Relaxed crystal structures

YTa3N6 (P21/m), relaxed in HSEsol:
{"group": "P2_1/m", "cell": {"a": 8.45, "b": 3.13, "c": 8.776, "beta": 107.62}, "sites": [["Y", "2e", 0.0773, 0.25, 0.1954], ["Ta", "2e", 0.1644, 0.25, 0.585], ["Ta", "2e", 0.4864, 0.25, 0.3275], ["Ta", "2e", 0.6806, 0.25, 0.0099], ["N", "2e", 0.1376, 0.25, 0.9477], ["N", "2e", 0.3858, 0.25, 0.5307], ["N", "2e", 0.471, 0.25, 0.094], ["N", "2e", 0.6918, 0.25, 0.7671], ["N", "2e", 0.7494, 0.25, 0.2741], ["N", "2e", 0.9257, 0.25, 0.592]]}
